Relaxed crystal structures

EuAlGeH (P3m1), relaxed in r2SCAN:
{"group": "P3m1", "cell": {"a": 4.213, "c": 4.702}, "sites": [["Eu", "1a", 0, 0, 0], ["Al", "1b", "1/3", "2/3", 0.46], ["Ge", "1c", "2/3", "1/3", 0.555], ["H", "1b", "1/3", "2/3", 0.0881]]}

MgAlCH (P3m1), relaxed in r2SCAN:
{"group": "P3m1", "cell": {"a": 3.252, "c": 4.97}, "sites": [["Mg", "1a", 0, 0, 0], ["Al", "1b", "1/3", "2/3", 0.6056], ["C", "1c", "2/3", "1/3", 0.743], ["H", "1b", "1/3", "2/3", 0.2495]]}

MgBeNH (P3m1), relaxed in r2SCAN:
{"group": "P3m1", "cell": {"a": 2.908, "c": 4.56}, "sites": [["Mg", "1a", 0, 0, 0], ["Be", "1b", "1/3", "2/3", 0.6018], ["N", "1c", "2/3", "1/3", 0.7194], ["H", "1b", "1/3", "2/3", 0.2448]]}

ScBeCH (P3m1), relaxed in r2SCAN:
{"group": "P3m1", "cell": {"a": 3.254, "c": 3.477}, "sites": [["Sc", "1a", 0, 0, 0], ["Be", "1b", "1/3", "2/3", 0.4987], ["C", "1c", "2/3", "1/3", 0.51], ["H", "1b", "1/3", "2/3", 0.0179]]}

LiLaNH (P3m1), relaxed in r2SCAN:
{"group": "P3m1", "cell": {"a": 3.712, "c": 5.539}, "sites": [["La", "1a", 0, 0, 0], ["Li", "1b", "1/3", "2/3", 0.5946], ["N", "1c", "2/3", "1/3", 0.8042], ["H", "1b", "1/3", "2/3", 0.2658]]}

Li2PdH (P3m1), relaxed in r2SCAN:
{"group": "P3m1", "cell": {"a": 2.815, "c": 6.746}, "sites": [["Li", "1a", 0, 0, 0], ["Li", "1b", "1/3", "2/3", 0.3815], ["Pd", "1c", "2/3", "1/3", 0.6689], ["H", "1b", "1/3", "2/3", 0.1221]]}

ScZrCH (P3m1), relaxed in BEEF-vdW:
{"group": "P3m1", "cell": {"a": 3.349, "c": 5.473}, "sites": [["Sc", "1a", 0, 0, 0], ["Zr", "1b", "1/3", "2/3", 0.5388], ["C", "1c", "2/3", "1/3", 0.7548], ["H", "1b", "1/3", "2/3", 0.1607]]}

Sc2HCl (P3m1), relaxed in BEEF-vdW:
{"group": "P3m1", "cell": {"a": 3.489, "c": 6.373}, "sites": [["Sc", "1a", 0, 0, 0], ["Sc", "1b", "1/3", "2/3", 0.3605], ["Cl", "1c", "2/3", "1/3", 0.6844], ["H", "1b", "1/3", "2/3", 0.0441]]}

Zr2HSe (P3m1), relaxed in BEEF-vdW:
{"group": "P3m1", "cell": {"a": 3.613, "c": 6.034}, "sites": [["Zr", "1a", 0, 0, 0], ["Zr", "1b", "1/3", "2/3", 0.4132], ["Se", "1c", "2/3", "1/3", 0.7036], ["H", "1b", "1/3", "2/3", 0.0788]]}

Sc2HCl (P3m1), relaxed in r2SCAN:
{"group": "P3m1", "cell": {"a": 3.469, "c": 6.209}, "sites": [["Sc", "1a", 0, 0, 0], ["Sc", "1b", "1/3", "2/3", 0.3718], ["Cl", "1c", "2/3", "1/3", 0.6877], ["H", "1b", "1/3", "2/3", 0.0476]]}

Hf2CH (P3m1), relaxed in BEEF-vdW:
{"group": "P3m1", "cell": {"a": 3.302, "c": 5.373}, "sites": [["Hf", "1a", 0, 0, 0], ["Hf", "1b", "1/3", "2/3", 0.525], ["C", "1c", "2/3", "1/3", 0.7607], ["H", "1b", "1/3", "2/3", 0.1488]]}
